Relaxed structures from a DFT study of SiCl2N(C(CH3)(NCH3))(CH3) adsorbed on Si-terminated IrSi(011) (axes b < a < c)

They can include metastable forms and reference structures, such as a clean host or a free molecule. Learned potentials proposed many of the starting structures, and made any amorphous part.

A slab (C4Cl2H9Ir48N2Si49), relaxed in rev-vdW-DF2 with the first 48 atoms held:
114
Lattice="13.176 0 0 -5.5698 11.9409 0 0 0 25" pbc="T T F"
Si 6.923 2.416 6
Si -0.296 2.818 6
Si 2.237 5.401 6
Si 8.194 5.803 6
Si -2.449 8.386 6
Si 3.507 8.788 6
Si 6.04 11.371 6
Si -1.179 11.774 6
Ir 0.398 0.6 6.788
Ir 4.62 2.107 6.788
Ir 8.888 3.585 6.788
Ir -0.066 5.092 6.788
Ir 4.201 6.571 6.788
Ir 8.423 8.078 6.788
Ir -0.485 9.556 6.788
Ir 3.737 11.063 6.788
Ir 6.696 0.194 7.05
Ir 10.963 1.672 7.05
Ir 2.009 3.179 7.05
Ir 6.277 4.657 7.05
Ir -2.677 6.164 7.05
Ir 1.59 7.643 7.05
Ir 5.812 9.15 7.05
Ir -3.096 10.628 7.05
Si 2.703 0.961 7.837
Si 8.66 1.364 7.837
Si 11.193 3.947 7.837
Si 3.973 4.349 7.837
Si 6.506 6.932 7.837
Si -0.713 7.334 7.837
Si 1.82 9.917 7.837
Si 7.777 10.319 7.837
Si 12.434 0.724 8.916
Si 5.215 1.126 8.916
Si 7.747 3.709 8.916
Si 0.528 4.111 8.916
Si 3.061 6.694 8.916
Si 9.018 7.096 8.916
Si -1.625 9.68 8.916
Si 4.331 10.082 8.916
Ir 10.131 0.415 9.704
Ir 1.222 1.894 9.704
Ir 5.444 3.401 9.704
Ir 9.712 4.879 9.704
Ir 0.758 6.386 9.704
Ir 5.025 7.864 9.704
Ir -3.929 9.371 9.704
Ir 0.339 10.849 9.704
Ir 7.524 1.494 9.917
Ir -1.378 2.969 9.905
Ir 2.834 4.479 9.905
Ir -1.856 7.468 9.899
Ir 2.43 8.937 9.893
Ir -2.259 11.93 9.895
Ir 7.139 6.007 10.006
Ir 6.633 10.467 9.963
Si 3.511 2.266 10.737
Si 9.505 2.634 10.727
Si -1.164 5.244 10.718
Si 4.826 5.626 10.731
Si 7.295 8.294 10.71
Si 0.128 8.619 10.701
Si 2.641 11.202 10.749
Si -4.542 11.615 10.719
Si 0.094 2.103 11.884
Si 6.107 2.438 11.889
Si 8.555 5.008 11.862
Si 1.422 5.425 11.869
Si 3.939 8.05 11.894
Si -3.299 8.415 11.859
Si -0.796 11.057 11.857
Si 5.221 11.41 11.875
Ir -2.559 6.189 12.513
Ir 1.581 7.786 12.505
Ir -3.098 10.765 12.513
Ir 6.827 0.224 12.58
Ir 10.962 1.802 12.562
Ir 2.142 3.219 12.577
Ir 6.236 4.745 12.595
Ir 3.647 5.811 12.729
Ir 7.908 7.134 12.746
Ir 5.904 9.231 12.745
Ir 4.165 1.281 12.78
Ir 8.353 2.816 12.794
Ir -0.509 4.29 12.787
Ir -1.048 8.788 12.751
Ir 3.281 10.267 12.84
Ir 7.47 11.789 12.758
Si 9.073 0.611 13.421
Si 1.834 0.993 13.408
Si 4.381 3.566 13.425
Si 10.341 3.982 13.389
Si -0.302 6.58 13.376
Si 0.912 9.958 13.371
Si 8.209 9.593 13.455
Si 5.626 6.88 13.634
C 8.505 7.448 14.657
N 8.695 8.712 14.976
Si 5.27 9.11 15.004
H 8.425 5.394 15.298
N 5.469 7.415 15.301
C 8.725 6.378 15.677
Cl 3.289 9.496 15.729
H 9.791 6.342 15.96
H -2.804 8.802 16.242
C -3.836 9.185 16.197
H -3.806 10.281 16.172
H 5.321 5.582 16.331
C 4.979 6.624 16.428
Cl 6.278 10.328 16.393
H 3.878 6.624 16.484
H 8.141 6.614 16.583
H 8.784 8.863 17.088
H 5.371 7.027 17.376

A slab (C4Cl2H9Ir48N2Si49), relaxed in rev-vdW-DF2 with the first 48 atoms held:
114
Lattice="13.176 0 0 -5.5698 11.9409 0 0 0 25" pbc="T T F"
Si 6.923 2.416 6
Si -0.296 2.818 6
Si 2.237 5.401 6
Si 8.194 5.803 6
Si -2.449 8.386 6
Si 3.507 8.788 6
Si 6.04 11.371 6
Si -1.179 11.774 6
Ir 0.398 0.6 6.788
Ir 4.62 2.107 6.788
Ir 8.888 3.585 6.788
Ir -0.066 5.092 6.788
Ir 4.201 6.571 6.788
Ir 8.423 8.078 6.788
Ir -0.485 9.556 6.788
Ir 3.737 11.063 6.788
Ir 6.696 0.194 7.05
Ir 10.963 1.672 7.05
Ir 2.009 3.179 7.05
Ir 6.277 4.657 7.05
Ir -2.677 6.164 7.05
Ir 1.59 7.643 7.05
Ir 5.812 9.15 7.05
Ir -3.096 10.628 7.05
Si 2.703 0.961 7.837
Si 8.66 1.364 7.837
Si 11.193 3.947 7.837
Si 3.973 4.349 7.837
Si 6.506 6.932 7.837
Si -0.713 7.334 7.837
Si 1.82 9.917 7.837
Si 7.777 10.319 7.837
Si 12.434 0.724 8.916
Si 5.215 1.126 8.916
Si 7.747 3.709 8.916
Si 0.528 4.111 8.916
Si 3.061 6.694 8.916
Si 9.018 7.096 8.916
Si -1.625 9.68 8.916
Si 4.331 10.082 8.916
Ir 10.131 0.415 9.704
Ir 1.222 1.894 9.704
Ir 5.444 3.401 9.704
Ir 9.712 4.879 9.704
Ir 0.758 6.386 9.704
Ir 5.025 7.864 9.704
Ir -3.929 9.371 9.704
Ir 0.339 10.849 9.704
Ir 7.528 1.503 9.919
Ir -1.374 2.978 9.914
Ir 2.838 4.488 9.915
Ir 7.109 5.958 9.905
Ir -1.849 7.477 9.914
Ir 2.43 8.945 9.904
Ir -2.255 11.932 9.896
Ir 6.637 10.448 9.993
Si 3.51 2.272 10.749
Si 9.51 2.654 10.745
Si -1.173 5.259 10.739
Si 4.816 5.64 10.735
Si 7.325 8.235 10.727
Si 0.137 8.624 10.729
Si -4.528 11.609 10.724
Si 2.633 11.221 10.752
Si 0.119 2.148 11.892
Si 6.139 2.49 11.882
Si 8.603 5.137 11.871
Si 1.456 5.488 11.88
Si 3.942 8.151 11.881
Si -3.252 8.497 11.894
Si -0.763 11.111 11.87
Si 5.256 11.468 11.878
Ir 6.847 0.289 12.609
Ir 10.989 1.863 12.602
Ir 2.163 3.281 12.605
Ir 6.298 4.825 12.572
Ir -2.535 6.276 12.581
Ir 1.622 7.835 12.57
Ir -3.059 10.821 12.551
Ir 4.198 1.35 12.811
Ir 8.378 2.901 12.804
Ir -0.489 4.346 12.807
Ir 3.7 5.883 12.799
Ir 7.99 7.334 12.771
Ir -1 8.852 12.786
Ir 3.307 10.335 12.837
Ir 7.502 11.82 12.758
Ir 5.932 9.307 12.887
Si 9.09 0.686 13.398
Si 1.856 1.046 13.415
Si 4.418 3.632 13.411
Si 10.354 4.064 13.411
Si -0.266 6.628 13.399
Si 5.693 6.98 13.402
Si 0.96 10.017 13.409
Si 8.274 9.604 13.577
H -3.103 8.14 15.121
Si 5.628 9.527 15.136
N 8.607 9.603 15.412
H 10.937 0.414 15.797
C -3.319 8.949 15.832
H -2.467 9.646 15.826
Cl 3.779 9.963 16.034
N 6.687 10.734 16.011
Cl 6.077 7.718 16.211
C 7.986 10.45 16.231
C 11.695 0.06 16.508
H 12.476 0.83 16.549
H -3.443 8.501 16.829
H 1.696 0.022 16.955
C -4.455 11.112 17.355
H 5.654 11.879 17.494
H -3.737 10.421 17.809
H -5.133 11.481 18.131

A slab (C4Cl2H9Ir48N2Si49), relaxed in rev-vdW-DF2 with the first 48 atoms held:
114
Lattice="13.176 0 0 -5.5698 11.9409 0 0 0 25" pbc="T T F"
Si 6.923 2.416 6
Si -0.296 2.818 6
Si 2.237 5.401 6
Si 8.194 5.803 6
Si -2.449 8.386 6
Si 3.507 8.788 6
Si 6.04 11.371 6
Si -1.179 11.774 6
Ir 0.398 0.6 6.788
Ir 4.62 2.107 6.788
Ir 8.888 3.585 6.788
Ir -0.066 5.092 6.788
Ir 4.201 6.571 6.788
Ir 8.423 8.078 6.788
Ir -0.485 9.556 6.788
Ir 3.737 11.063 6.788
Ir 6.696 0.194 7.05
Ir 10.963 1.672 7.05
Ir 2.009 3.179 7.05
Ir 6.277 4.657 7.05
Ir -2.677 6.164 7.05
Ir 1.59 7.643 7.05
Ir 5.812 9.15 7.05
Ir -3.096 10.628 7.05
Si 2.703 0.961 7.837
Si 8.66 1.364 7.837
Si 11.193 3.947 7.837
Si 3.973 4.349 7.837
Si 6.506 6.932 7.837
Si -0.713 7.334 7.837
Si 1.82 9.917 7.837
Si 7.777 10.319 7.837
Si 12.434 0.724 8.916
Si 5.215 1.126 8.916
Si 7.747 3.709 8.916
Si 0.528 4.111 8.916
Si 3.061 6.694 8.916
Si 9.018 7.096 8.916
Si -1.625 9.68 8.916
Si 4.331 10.082 8.916
Ir 10.131 0.415 9.704
Ir 1.222 1.894 9.704
Ir 5.444 3.401 9.704
Ir 9.712 4.879 9.704
Ir 0.758 6.386 9.704
Ir 5.025 7.864 9.704
Ir -3.929 9.371 9.704
Ir 0.339 10.849 9.704
Ir 7.524 1.503 9.914
Ir -1.38 2.973 9.905
Ir 2.837 4.492 9.914
Ir 7.116 5.959 9.904
Ir 2.432 8.947 9.896
Ir 6.645 10.458 9.919
Ir -2.258 11.934 9.914
Ir -1.853 7.463 9.992
Si 3.514 2.274 10.738
Si 9.503 2.654 10.735
Si -1.164 5.25 10.727
Si 4.824 5.638 10.729
Si 0.158 8.624 10.725
Si 2.627 11.228 10.749
Si -4.55 11.609 10.746
Si 7.319 8.236 10.751
Si 0.113 2.152 11.871
Si 6.143 2.503 11.88
Si 8.629 5.166 11.881
Si 1.434 5.512 11.893
Si 3.924 8.126 11.87
Si -3.233 8.483 11.878
Si -0.765 11.103 11.893
Si 5.256 11.446 11.882
Ir 6.85 0.296 12.605
Ir 10.984 1.841 12.572
Ir 2.151 3.291 12.58
Ir 6.309 4.849 12.57
Ir 1.627 7.836 12.551
Ir 5.964 9.245 12.609
Ir -3.07 10.819 12.603
Ir 4.198 1.361 12.807
Ir 8.386 2.898 12.799
Ir -0.5 4.349 12.771
Ir 3.687 5.867 12.786
Ir 7.994 7.35 12.836
Ir -0.987 8.835 12.759
Ir 3.315 10.306 12.811
Ir 7.495 11.857 12.805
Ir -2.557 6.322 12.888
Si 9.105 0.647 13.411
Si 1.865 1.079 13.412
Si 4.421 3.643 13.399
Si 10.38 3.996 13.403
Si 5.647 7.032 13.409
Si 8.207 9.642 13.398
Si 0.973 10.003 13.415
Si -0.215 6.619 13.577
H 1.61 5.178 15.1
Si -2.861 6.545 15.137
N 0.12 6.613 15.412
C 1.371 5.962 15.831
H -3.097 9.383 15.786
H 2.213 6.67 15.862
Cl 8.467 6.99 16.034
N -1.799 7.746 16.015
Cl 10.755 4.733 16.211
C -0.502 7.454 16.237
C -2.354 9.017 16.508
H -1.566 9.778 16.565
H 1.238 5.483 16.813
H 0.92 8.857 16.997
C 0.233 8.082 17.381
H -2.844 8.896 17.486
H 0.851 7.333 17.892
H -0.446 8.533 18.11

A slab (C4Cl2H9Ir48N2Si49), relaxed in rev-vdW-DF2 with the first 48 atoms held:
114
Lattice="13.176 0 0 -5.5698 11.9409 0 0 0 25" pbc="T T F"
Si 6.923 2.416 6
Si -0.296 2.818 6
Si 2.237 5.401 6
Si 8.194 5.803 6
Si -2.449 8.386 6
Si 3.507 8.788 6
Si 6.04 11.371 6
Si -1.179 11.774 6
Ir 0.398 0.6 6.788
Ir 4.62 2.107 6.788
Ir 8.888 3.585 6.788
Ir -0.066 5.092 6.788
Ir 4.201 6.571 6.788
Ir 8.423 8.078 6.788
Ir -0.485 9.556 6.788
Ir 3.737 11.063 6.788
Ir 6.696 0.194 7.05
Ir 10.963 1.672 7.05
Ir 2.009 3.179 7.05
Ir 6.277 4.657 7.05
Ir -2.677 6.164 7.05
Ir 1.59 7.643 7.05
Ir 5.812 9.15 7.05
Ir -3.096 10.628 7.05
Si 2.703 0.961 7.837
Si 8.66 1.364 7.837
Si 11.193 3.947 7.837
Si 3.973 4.349 7.837
Si 6.506 6.932 7.837
Si -0.713 7.334 7.837
Si 1.82 9.917 7.837
Si 7.777 10.319 7.837
Si 12.434 0.724 8.916
Si 5.215 1.126 8.916
Si 7.747 3.709 8.916
Si 0.528 4.111 8.916
Si 3.061 6.694 8.916
Si 9.018 7.096 8.916
Si -1.625 9.68 8.916
Si 4.331 10.082 8.916
Ir 10.131 0.415 9.704
Ir 1.222 1.894 9.704
Ir 5.444 3.401 9.704
Ir 9.712 4.879 9.704
Ir 0.758 6.386 9.704
Ir 5.025 7.864 9.704
Ir -3.929 9.371 9.704
Ir 0.339 10.849 9.704
Ir 7.527 1.514 9.915
Ir -1.38 2.979 9.917
Ir 2.834 4.485 9.898
Ir -1.848 7.476 9.906
Ir 2.426 8.946 9.913
Ir 6.636 10.457 9.912
Ir -2.26 11.929 9.912
Ir 7.102 5.955 9.98
Si 3.522 2.277 10.721
Si 9.502 2.655 10.748
Si -1.169 5.261 10.741
Si 4.805 5.631 10.721
Si 7.306 8.263 10.742
Si 0.132 8.618 10.744
Si 2.631 11.23 10.733
Si -4.556 11.606 10.742
Si 0.092 2.145 11.88
Si 6.117 2.542 11.899
Si 8.6 5.134 11.869
Si 1.458 5.486 11.871
Si 3.917 8.127 11.868
Si -3.233 8.472 11.881
Si -0.773 11.091 11.879
Si 5.257 11.461 11.878
Ir 2.164 3.265 12.529
Ir 6.848 0.299 12.559
Ir 10.972 1.852 12.597
Ir -2.514 6.264 12.576
Ir 1.626 7.813 12.591
Ir 5.959 9.263 12.618
Ir -3.076 10.806 12.593
Ir 4.203 1.356 12.762
Ir 8.391 2.88 12.841
Ir -0.481 4.338 12.808
Ir 3.707 5.833 12.778
Ir 7.991 7.325 12.779
Ir -0.989 8.853 12.811
Ir 3.308 10.306 12.803
Ir 7.49 11.841 12.803
Ir 6.351 4.784 12.868
Si 9.104 0.633 13.411
Si 1.863 1.066 13.368
Si 10.377 4.048 13.401
Si -0.26 6.618 13.414
Si 5.624 7.068 13.386
Si 8.222 9.6 13.415
Si 0.985 10.02 13.408
Si 4.337 3.605 13.646
Si 6.912 4.547 15.069
N 4.181 3.575 15.5
H 3.778 1.533 15.628
H 2.34 2.549 15.929
Cl 8.584 5.547 15.872
Cl 7.125 2.669 16.002
C 3.426 2.463 16.099
N 5.583 5.305 16.128
C 4.443 4.635 16.29
H 6.601 7.133 16.339
H 4.853 7.229 16.653
C 5.75 6.609 16.785
H 3.044 6.059 16.992
H 3.637 2.396 17.174
C 3.453 5.088 17.319
H 2.614 4.393 17.406
H 5.955 6.483 17.861
H 3.914 5.238 18.305

A slab (C4Cl2H9Ir48N2Si49), relaxed in rev-vdW-DF2 with the first 48 atoms held:
114
Lattice="13.176 0 0 -5.5698 11.9409 0 0 0 25" pbc="T T F"
Si 6.923 2.416 6
Si -0.296 2.818 6
Si 2.237 5.401 6
Si 8.194 5.803 6
Si -2.449 8.386 6
Si 3.507 8.788 6
Si 6.04 11.371 6
Si -1.179 11.774 6
Ir 0.398 0.6 6.788
Ir 4.62 2.107 6.788
Ir 8.888 3.585 6.788
Ir -0.066 5.092 6.788
Ir 4.201 6.571 6.788
Ir 8.423 8.078 6.788
Ir -0.485 9.556 6.788
Ir 3.737 11.063 6.788
Ir 6.696 0.194 7.05
Ir 10.963 1.672 7.05
Ir 2.009 3.179 7.05
Ir 6.277 4.657 7.05
Ir -2.677 6.164 7.05
Ir 1.59 7.643 7.05
Ir 5.812 9.15 7.05
Ir -3.096 10.628 7.05
Si 2.703 0.961 7.837
Si 8.66 1.364 7.837
Si 11.193 3.947 7.837
Si 3.973 4.349 7.837
Si 6.506 6.932 7.837
Si -0.713 7.334 7.837
Si 1.82 9.917 7.837
Si 7.777 10.319 7.837
Si 12.434 0.724 8.916
Si 5.215 1.126 8.916
Si 7.747 3.709 8.916
Si 0.528 4.111 8.916
Si 3.061 6.694 8.916
Si 9.018 7.096 8.916
Si -1.625 9.68 8.916
Si 4.331 10.082 8.916
Ir 10.131 0.415 9.704
Ir 1.222 1.894 9.704
Ir 5.444 3.401 9.704
Ir 9.712 4.879 9.704
Ir 0.758 6.386 9.704
Ir 5.025 7.864 9.704
Ir -3.929 9.371 9.704
Ir 0.339 10.849 9.704
Ir 7.525 1.503 9.913
Ir -1.372 2.998 9.942
Ir 2.84 4.485 9.937
Ir 7.114 5.958 9.916
Ir -1.849 7.481 9.914
Ir 2.427 8.944 9.905
Ir 6.638 10.458 9.913
Ir -2.265 11.922 9.909
Si 3.532 2.256 10.71
Si 9.505 2.644 10.742
Si -1.163 5.277 10.705
Si 4.829 5.638 10.731
Si 7.314 8.245 10.741
Si 0.145 8.613 10.743
Si 2.628 11.225 10.733
Si -4.549 11.591 10.737
Si 0.084 2.087 11.848
Si 6.126 2.482 11.874
Si 8.585 5.108 11.876
Si 1.409 5.507 11.861
Si 3.9 8.103 11.882
Si -3.241 8.431 11.882
Si -0.796 11.073 11.888
Si 5.24 11.438 11.883
Ir -2.49 6.192 12.54
Ir 6.816 0.269 12.572
Ir 10.97 1.834 12.606
Ir 2.083 3.27 12.621
Ir 6.285 4.816 12.597
Ir 1.595 7.805 12.588
Ir 5.959 9.222 12.598
Ir -3.092 10.772 12.596
Ir 4.15 1.335 12.79
Ir 8.354 2.858 12.798
Ir 3.669 5.838 12.764
Ir 8 7.289 12.789
Ir -1.018 8.797 12.782
Ir 3.296 10.289 12.791
Ir 7.484 11.81 12.781
Ir -0.486 4.301 12.879
Si 9.08 0.619 13.409
Si 4.419 3.598 13.387
Si 10.316 4.024 13.401
Si 5.647 7.004 13.398
Si 8.214 9.568 13.421
Si 0.956 9.986 13.393
Si 1.855 1.004 13.476
Si -0.277 6.601 13.624
Si 1.049 3.827 14.71
N -0.274 6.494 15.479
Cl 1.432 1.758 15.739
H 11.972 2.237 15.694
H 0.785 8.273 15.719
N -0.426 4.186 15.858
Cl 2.422 4.966 15.862
H -0.946 8.436 16.115
C -0.752 5.445 16.179
C -0.072 7.77 16.189
C -1.245 3.083 16.391
H 10.879 3.381 16.482
H 10.436 5.457 16.914
H 0.184 7.59 17.241
C -1.728 5.678 17.297
H -0.869 2.757 17.373
H -1.731 6.722 17.619
H -1.543 5.028 18.162
